Relaxed structures from a DFT study of La on Hf's site in a stack of monoclinic HfO2(001) between TaC(001) electrodes

They can include metastable forms and reference structures, such as a clean host or a free molecule. Learned potentials proposed many of the starting structures, and made any amorphous part.

A periodic cell (C65Hf59LaO120Ta65), relaxed in r2SCAN:
310
Lattice="11.465 0 0 0.1213 11.555 0 0.0955 0.932 28.1631" pbc="T T T"
Ta 11.375 0.497 0.024
C 10.896 2.735 0.013
Ta 3.394 5.74 0.032
Ta 7.963 6.674 0.047
Ta 5.184 8.597 0.02
Ta 9.787 9.4 0.001
C 9.175 0.084 0.054
Ta 4.259 1.364 0.063
Ta 8.8 2.36 0.08
Ta 1.617 3.168 0.078
Ta 6.108 3.958 0.072
Ta 0.881 7.604 0.051
C 4.879 10.727 0.075
Ta 7.128 11.238 0.077
Ta 10.527 5.005 0.19
Ta 5.645 6.262 2.127
C 11.369 0.51 2.219
Ta 2.096 0.944 2.203
C 4.316 1.386 2.213
Ta 6.554 1.853 2.186
C 8.742 2.291 2.246
Ta 10.923 2.678 2.238
C 1.678 3.165 2.226
Ta 3.902 3.61 2.226
C 6.093 4.059 2.231
C 10.523 4.961 2.237
Ta 1.323 5.393 2.249
C 3.478 5.833 2.2
C 7.887 6.736 2.195
Ta 10.12 7.232 2.236
C 0.861 7.618 2.211
Ta 3.061 8.058 2.201
C 5.282 8.51 2.181
Ta 7.512 8.941 2.155
C 9.702 9.405 2.196
Ta 0.438 9.87 2.217
C 2.654 10.28 2.196
Ta 4.851 10.728 2.246
C 7.08 11.172 2.22
Ta 9.311 11.591 2.237
Ta 8.264 4.537 2.255
C 2.115 0.953 4.43
Ta 4.328 1.395 4.427
C 6.529 1.847 4.433
Ta 1.66 3.174 4.432
C 3.893 3.614 4.433
Ta 6.117 4.074 4.43
C 8.319 4.516 4.44
Ta 10.525 4.951 4.446
C 1.268 5.39 4.449
Ta 3.498 5.845 4.417
C 5.689 6.287 4.411
Ta 7.884 6.74 4.414
C 10.112 7.18 4.448
C 3.068 8.056 4.404
Ta 5.288 8.503 4.42
C 7.493 8.955 4.404
Ta 9.699 9.397 4.441
C 0.451 9.846 4.421
Ta 2.657 10.275 4.44
C 4.861 10.731 4.426
Ta 7.064 11.179 4.434
C 9.287 11.631 4.445
Ta 11.388 0.527 4.45
Ta 8.738 2.293 4.452
C 10.946 2.732 4.483
Ta 0.859 7.607 4.451
C 4.318 1.401 6.643
Ta 3.878 3.644 6.642
C 6.103 4.073 6.635
Ta 8.314 4.519 6.626
C 7.902 6.74 6.634
C 0.854 7.611 6.646
Ta 3.08 8.007 6.6
C 5.29 8.512 6.628
C 9.703 9.411 6.636
Ta 0.405 9.837 6.617
C 2.66 10.274 6.646
Ta 4.908 10.72 6.607
C 7.083 11.191 6.632
C 11.384 0.51 6.681
Ta 2.13 1 6.651
Ta 6.518 1.856 6.681
C 8.738 2.298 6.66
C 1.69 3.176 6.688
C 10.526 4.963 6.685
Ta 1.292 5.371 6.66
C 3.482 5.835 6.658
Ta 5.69 6.293 6.691
Ta 10.09 7.194 6.674
Ta 7.522 8.985 6.665
Ta 9.285 11.621 6.657
Ta 10.947 2.734 6.771
Ta 2.66 10.183 8.705
Ta 11.458 0.507 8.83
Ta 4.25 1.328 8.807
Ta 8.759 2.306 8.814
C 3.881 3.62 8.835
Ta 6.084 4.046 8.788
C 8.309 4.543 8.82
Ta 10.52 4.95 8.835
Ta 7.916 6.687 8.81
Ta 0.869 7.601 8.806
C 3.061 8.034 8.819
Ta 5.276 8.577 8.787
C 7.505 9.004 8.831
Ta 9.787 9.489 8.793
C 0.495 9.838 8.83
Ta 7.065 11.29 8.791
C 2.164 0.953 8.891
C 6.5 1.894 8.906
Ta 1.696 3.219 8.893
C 1.275 5.388 8.939
Ta 3.448 5.864 8.858
C 5.698 6.273 8.935
C 4.856 10.719 8.89
C 9.31 11.637 8.916
C 10.068 7.17 8.967
C 10.922 2.73 9.17
O 4.393 1.523 10.925
O 8.419 2.503 10.943
O 7.852 6.756 10.931
O 0.392 7.55 10.886
O 5.505 8.334 10.889
O 3.739 5.702 11.033
O 9.991 9.515 11.003
O 7.031 11.59 11.008
O 0.969 11.706 10.967
Hf 6.401 1.96 11.109
O 1.781 2.965 11.106
O 6.078 4.099 11.086
Hf 5.798 6.109 11.123
O 10.304 5.056 11.327
O 2.878 8.827 11.305
La 7.636 9.47 11.335
Hf 10.193 3.016 11.443
Hf 9.895 7.03 11.423
Hf 2.576 1.06 11.654
Hf 11.057 10.848 12.044
Hf 2.761 4.364 12.217
O 10.266 1.163 12.408
Hf 1.577 7.889 12.359
Hf 4.477 9.095 12.417
O 3.644 10.941 12.66
O 1.819 5.979 12.862
O 8.795 8.162 12.883
O 3.245 2.472 13.216
O 5.445 7.198 13.198
O 0.787 9.595 13.206
O 1.461 0.608 13.503
O 9.199 3.122 13.482
O 11.132 7.226 13.499
O 6.347 9.724 13.46
O 5.999 1.544 13.575
O 1.027 3.826 13.741
O 4.24 4.791 13.66
O 7.97 5.941 13.871
O 3.217 8.437 13.911
O 10.107 10.746 13.929
Hf 7.341 7.769 14.234
Hf 9.515 1.229 14.346
Hf 2.45 10.535 14.394
Hf 4.923 3.052 14.471
Hf 0.468 5.653 14.509
Hf 6.233 11.332 14.748
Hf 1.665 2.22 14.758
Hf 4.143 6.621 14.82
Hf 10.744 8.979 14.8
Hf 8.481 4.385 14.882
O 11.159 1.771 15.228
O 4.27 11.049 15.215
O 6.544 3.925 15.29
O 2.109 6.287 15.365
O 8.845 8.518 15.396
O 8.129 11.763 15.502
O 10.435 4.744 15.684
O 3.523 2.458 15.809
O 5.971 7.019 15.81
O 1.247 9.382 15.759
O 8.888 2.548 16.087
O 11.27 7.183 16.139
O 6.586 9.658 16.142
O 2.048 11.856 16.066
O 4.338 4.981 16.253
O 5.753 1.071 16.442
O 3.668 7.874 16.54
O 1.273 3.34 16.557
O 10.455 10.122 16.58
O 8.196 5.483 16.709
Hf 10.743 2.898 17.024
Hf 1.681 7.53 17.047
Hf 8.46 9.758 17.032
Hf 3.917 12.116 17.036
Hf 6.192 5.194 17.128
Hf 7.513 1.59 17.343
Hf 5.365 8.522 17.422
Hf 0.739 10.797 17.402
Hf 3.006 3.942 17.475
Hf 9.919 6.233 17.46
O 11.197 1.068 17.78
O 4.443 10.339 17.838
O 6.691 3.393 17.912
O 2.156 5.773 17.942
O 8.978 7.999 17.904
O 8.54 11.487 18.268
O 3.861 2.214 18.377
O 10.81 4.542 18.374
O 1.692 9.149 18.403
O 6.248 6.83 18.463
O 2.45 11.691 18.632
O 9.267 2.475 18.664
O 7.043 9.383 18.712
O 4.746 4.739 18.846
O 0.137 7.097 18.768
O 6.448 1.233 19.177
O 4.267 8.185 19.235
O 1.92 3.606 19.25
O 11.205 10.513 19.251
O 8.877 5.905 19.357
Hf 10.112 0.751 19.592
Hf 3.345 10.005 19.636
Hf 5.627 3.048 19.715
Hf 1.06 5.432 19.699
Hf 7.927 7.711 19.719
Hf 2.37 1.763 19.992
Hf 9.34 4.08 20.044
Hf 7.082 11.024 20.041
Hf 4.798 6.441 20.138
Hf 0.166 8.726 20.122
O 0.363 1.472 20.394
O 9.638 8.505 20.434
O 5.086 10.695 20.454
O 7.364 3.641 20.593
O 2.811 6.032 20.564
O 4.246 2.074 20.946
O 8.957 11.271 20.904
O 11.211 4.372 20.993
O 6.683 6.654 21.113
O 2.072 9.01 21.065
O 2.78 11.478 21.204
O 9.574 2.186 21.258
O 7.338 9.173 21.31
O 0.559 6.82 21.399
O 5.159 4.472 21.555
O 1.994 2.801 21.836
O 4.398 7.601 21.845
O 6.717 12.191 21.882
O 9.018 4.933 21.996
O 11.248 9.734 21.996
Hf 4.7 11.805 22.204
Hf 11.451 2.477 22.26
Hf 2.451 7.177 22.332
Hf 9.196 9.495 22.291
Hf 7.067 4.753 22.402
Hf 8.29 1.442 22.647
Hf 3.654 3.476 22.626
Hf 10.784 5.713 22.724
Hf 1.544 10.53 22.681
O 9.634 7.465 22.814
Hf 6.135 8.154 22.782
O 0.595 12.289 23.101
O 3.139 5.429 23.162
O 5.288 10.091 23.191
O 4.53 1.872 23.521
O 7.234 3.044 23.535
O 9.147 11.302 23.478
O 0.216 4.04 23.574
O 6.928 6.352 23.737
O 2.42 8.838 23.732
O 3.227 11.424 23.703
O 9.933 2.157 23.862
O 7.84 9.008 23.899
O 1.039 6.662 24.063
O 4.955 7.931 24.432
O 2.766 3.333 24.532
O 9.822 5.398 24.629
O 0.591 10.346 24.606
Hf 8.801 7.128 24.659
Hf 4.052 9.781 24.813
Hf 10.704 11.821 24.816
Hf 2.269 5.247 25.041
Hf 3.251 1.467 25.182
Hf 0.691 8.443 25.16
O 10.304 8.179 25.286
Hf 10.629 3.558 25.423
Hf 6.782 2.734 25.889
Hf 5.683 6.696 25.882
Hf 7.62 10.174 25.859
O 7.252 12.183 25.907
O 11.388 1.667 25.986
O 6.197 4.772 25.988
O 3.605 6.36 25.999
O 4.772 2.159 26.119
O 8.764 3.175 26.119
O 0.923 4.366 26.135
O 7.556 7.764 26.107
O 5.588 9.821 26.07
O 9.627 10.649 26.056
O 3.112 11.192 26.085
C 2.219 1.892 28
C 6.651 2.751 28.115
C 8.425 5.456 28.142
C 5.734 7.154 28.062
C 10.2 8.109 28.143
C 3.176 8.984 28.055
C 7.603 9.93 28.063
C 0.555 10.78 28.081
Ta 2.724 11.223 28.148
C 3.952 4.505 28.157
C 1.332 6.321 28.155

A periodic cell (C65Hf59LaO120Ta65), relaxed in r2SCAN:
310
Lattice="11.465 0 0 0.1213 11.555 0 0.0955 0.932 28.1631" pbc="T T T"
Ta 11.411 0.483 0.032
C 10.929 2.72 0.038
C 3.892 3.559 0.016
C 8.362 4.509 -0.001
C 1.269 5.373 0.014
Ta 3.429 5.714 0.047
Ta 5.215 8.582 0.033
Ta 9.813 9.384 0.011
C 9.203 0.071 0.076
Ta 4.287 1.351 0.08
Ta 8.84 2.346 0.095
Ta 1.639 3.15 0.096
Ta 6.143 3.951 0.088
Ta 7.992 6.662 0.056
Ta 0.918 7.587 0.063
C 4.91 10.714 0.091
Ta 7.155 11.224 0.093
Ta 10.558 4.991 0.207
Ta 5.675 6.246 2.143
C 11.405 0.493 2.235
Ta 2.133 0.929 2.217
C 4.348 1.37 2.234
Ta 6.582 1.838 2.213
C 1.713 3.149 2.243
Ta 3.933 3.59 2.246
C 3.511 5.816 2.218
C 7.921 6.72 2.208
C 0.894 7.602 2.224
Ta 3.093 8.041 2.22
C 5.315 8.494 2.198
Ta 7.548 8.926 2.174
C 9.736 9.389 2.212
Ta 0.471 9.853 2.234
C 2.686 10.263 2.211
C 7.113 11.155 2.243
C 8.775 2.274 2.262
Ta 10.962 2.661 2.262
C 6.127 4.044 2.25
Ta 8.301 4.52 2.273
C 10.558 4.944 2.256
Ta 1.359 5.375 2.269
Ta 10.158 7.216 2.252
Ta 4.877 10.71 2.263
Ta 9.35 11.578 2.256
Ta 4.37 1.373 4.446
Ta 6.146 4.056 4.444
Ta 3.53 5.828 4.439
C 5.725 6.267 4.436
Ta 7.926 6.719 4.436
C 3.105 8.037 4.426
Ta 5.331 8.489 4.432
C 7.529 8.936 4.426
C 0.487 9.826 4.44
C 4.901 10.712 4.445
Ta 11.419 0.509 4.471
C 2.154 0.936 4.456
C 6.568 1.828 4.464
Ta 8.77 2.277 4.475
C 10.982 2.714 4.5
Ta 1.705 3.163 4.457
C 3.931 3.595 4.459
C 8.356 4.497 4.461
Ta 10.566 4.935 4.466
C 1.306 5.374 4.471
C 10.146 7.163 4.466
Ta 0.889 7.582 4.469
Ta 9.725 9.374 4.457
Ta 2.702 10.251 4.465
Ta 7.1 11.157 4.454
C 9.318 11.611 4.467
Ta 3.137 8.002 6.626
Ta 0.466 9.823 6.64
Ta 4.895 10.691 6.628
C 11.433 0.494 6.7
Ta 2.149 0.969 6.683
C 4.359 1.379 6.681
Ta 6.568 1.88 6.695
C 8.78 2.277 6.685
C 1.733 3.159 6.706
Ta 3.926 3.616 6.675
C 6.137 4.058 6.676
Ta 8.346 4.505 6.654
C 10.565 4.943 6.707
Ta 1.331 5.358 6.684
C 3.522 5.815 6.686
Ta 5.731 6.262 6.722
C 7.938 6.708 6.653
Ta 10.116 7.177 6.692
C 0.891 7.593 6.668
C 5.331 8.485 6.659
Ta 7.548 8.923 6.676
C 9.745 9.387 6.667
C 2.694 10.254 6.673
C 7.118 11.183 6.651
Ta 9.383 11.604 6.677
Ta 10.983 2.715 6.781
Ta 2.718 10.148 8.748
Ta 7.112 11.228 8.697
Ta 8.789 2.266 8.84
C 8.347 4.502 8.837
Ta 7.96 6.662 8.839
Ta 0.878 7.588 8.829
C 3.102 8.008 8.839
Ta 5.385 8.586 8.836
Ta 9.779 9.454 8.83
C 0.529 9.823 8.841
Ta 0.033 0.486 8.856
C 2.228 0.947 8.903
Ta 4.325 1.304 8.86
Ta 1.745 3.203 8.91
C 3.937 3.583 8.878
Ta 6.117 3.957 8.855
Ta 10.567 4.943 8.863
Ta 3.471 5.865 8.891
C 7.565 8.989 8.905
C 4.916 10.694 8.938
C 6.563 1.818 9.003
C 1.31 5.378 8.97
C 5.736 6.248 8.96
C 10.094 7.161 8.979
C 9.329 11.609 8.971
C 10.955 2.72 9.179
O 8.447 2.47 10.935
O 7.878 6.529 10.919
O 0.352 7.613 10.879
O 5.653 8.362 10.926
O 1.092 11.701 10.949
O 4.542 1.458 10.999
O 3.765 5.694 11.036
O 1.795 2.966 11.069
O 10.013 9.609 11.071
O 6.12 4.053 11.16
Hf 5.847 6.15 11.152
O 10.329 5.126 11.332
O 2.893 8.833 11.271
Hf 9.808 7.113 11.445
Hf 6.477 2.074 11.468
Hf 10.187 3.098 11.498
La 7.733 10.027 11.517
Hf 2.657 1.096 11.698
Hf 11.172 10.938 12.081
Hf 2.654 4.424 12.187
Hf 1.551 7.948 12.326
O 10.423 1.267 12.404
Hf 4.504 9.08 12.391
O 3.667 10.945 12.627
O 8.468 8.266 12.672
O 1.678 6.029 12.794
O 7.601 0.547 12.887
O 3.126 2.589 13.221
O 5.41 7.224 13.198
O 0.83 9.628 13.232
O 9.1 3.203 13.402
O 6.25 9.806 13.432
O 1.477 0.603 13.482
O 10.998 7.329 13.456
O 5.699 1.864 13.563
O 4.086 4.93 13.633
O 0.892 3.878 13.701
O 8.027 6.107 13.944
O 3.216 8.468 13.899
O 10.147 10.791 13.914
Hf 9.302 1.214 14.185
Hf 7.256 7.922 14.264
Hf 2.512 10.563 14.399
Hf 0.368 5.729 14.459
Hf 6.313 11.585 14.529
Hf 4.736 3.288 14.571
Hf 1.514 2.248 14.729
Hf 8.426 4.461 14.85
Hf 4.081 6.688 14.814
Hf 10.812 9.063 14.832
O 4.322 11.144 15.135
O 11.032 1.796 15.151
O 6.481 4.073 15.237
O 2.036 6.335 15.31
O 8.89 8.614 15.274
O 8.103 11.717 15.588
O 10.378 4.789 15.658
O 3.381 2.472 15.821
O 5.906 6.995 15.799
O 1.284 9.405 15.779
O 8.774 2.569 16.003
O 6.603 9.515 16.034
O 2.044 11.861 16.047
O 11.236 7.218 16.112
O 4.271 4.923 16.207
O 5.75 1.163 16.348
O 1.172 3.356 16.535
O 3.632 7.873 16.551
O 10.466 10.138 16.603
O 8.16 5.465 16.736
Hf 10.653 2.884 16.943
Hf 3.823 0.581 16.966
Hf 1.643 7.54 17.039
Hf 8.432 9.792 16.963
Hf 6.151 5.204 17.104
Hf 7.494 1.589 17.329
Hf 9.889 6.238 17.436
Hf 5.366 8.529 17.387
Hf 0.753 10.827 17.404
Hf 2.924 3.918 17.456
O 11.169 1.085 17.75
O 8.93 8.006 17.835
O 4.437 10.349 17.786
O 6.64 3.394 17.871
O 2.111 5.766 17.905
O 10.768 4.537 18.347
O 8.526 11.48 18.28
O 3.848 2.226 18.357
O 6.235 6.845 18.446
O 1.674 9.152 18.41
O 9.217 2.478 18.616
O 2.45 11.699 18.61
O 11.578 7.109 18.746
O 7.013 9.409 18.668
O 4.717 4.764 18.821
O 6.41 1.232 19.149
O 1.893 3.607 19.245
O 4.262 8.201 19.227
O 11.216 10.543 19.262
O 8.877 5.935 19.351
Hf 10.097 0.764 19.563
Hf 3.343 10.013 19.606
Hf 5.598 3.061 19.675
Hf 1.036 5.439 19.674
Hf 7.911 7.731 19.676
Hf 2.365 1.759 19.972
Hf 9.327 4.091 20.005
Hf 7.078 11.033 20.015
Hf 4.787 6.454 20.115
Hf 0.16 8.741 20.105
O 0.354 1.484 20.372
O 9.623 8.536 20.397
O 5.078 10.704 20.432
O 7.344 3.661 20.549
O 2.791 6.05 20.536
O 4.237 2.077 20.933
O 8.948 11.297 20.909
O 11.2 4.377 20.971
O 6.675 6.668 21.093
O 2.069 9.019 21.059
O 9.564 2.203 21.227
O 2.773 11.482 21.191
O 7.329 9.183 21.288
O 0.543 6.826 21.381
O 5.144 4.476 21.538
O 1.99 2.797 21.827
O 4.39 7.594 21.844
O 6.708 12.197 21.866
O 9.009 4.938 21.969
O 11.242 9.729 21.995
Hf 11.447 2.477 22.232
Hf 4.696 11.806 22.184
Hf 2.44 7.18 22.312
Hf 9.189 9.501 22.269
Hf 7.06 4.747 22.372
Hf 8.291 1.431 22.618
Hf 3.65 3.474 22.611
Hf 10.774 5.711 22.694
Hf 1.546 10.529 22.669
O 9.631 7.47 22.793
Hf 6.133 8.146 22.761
O 3.121 5.423 23.145
O 0.583 12.284 23.081
O 5.288 10.088 23.177
O 4.533 1.871 23.512
O 7.24 3.041 23.515
O 9.136 11.298 23.483
O 0.217 4.042 23.552
O 6.926 6.343 23.724
O 2.426 8.839 23.729
O 3.229 11.423 23.698
O 9.936 2.156 23.844
O 7.839 9.004 23.891
O 1.039 6.669 24.053
O 4.968 7.925 24.433
O 2.771 3.329 24.535
O 9.815 5.391 24.608
Hf 8.802 7.125 24.635
O 0.596 10.349 24.603
Hf 4.069 9.775 24.802
Hf 10.706 11.823 24.802
Hf 2.267 5.247 25.029
Hf 3.279 1.467 25.174
Hf 0.694 8.444 25.152
O 10.309 8.162 25.286
Hf 10.637 3.556 25.392
Hf 6.806 2.726 25.897
Hf 5.699 6.688 25.88
Hf 7.641 10.163 25.861
O 7.273 12.173 25.932
O 11.382 1.663 25.99
O 6.229 4.767 26.007
O 3.624 6.328 26.005
O 4.795 2.157 26.127
O 8.787 3.167 26.131
O 0.915 4.376 26.131
O 7.58 7.746 26.113
O 5.607 9.807 26.076
O 9.649 10.645 26.067
O 3.145 11.191 26.09
C 2.244 1.878 28.013
C 6.683 2.74 28.131
C 5.763 7.139 28.071
C 3.206 8.97 28.073
C 7.632 9.914 28.075
C 0.585 10.766 28.095
C 10.229 8.093 28.156
Ta 2.756 11.211 28.152
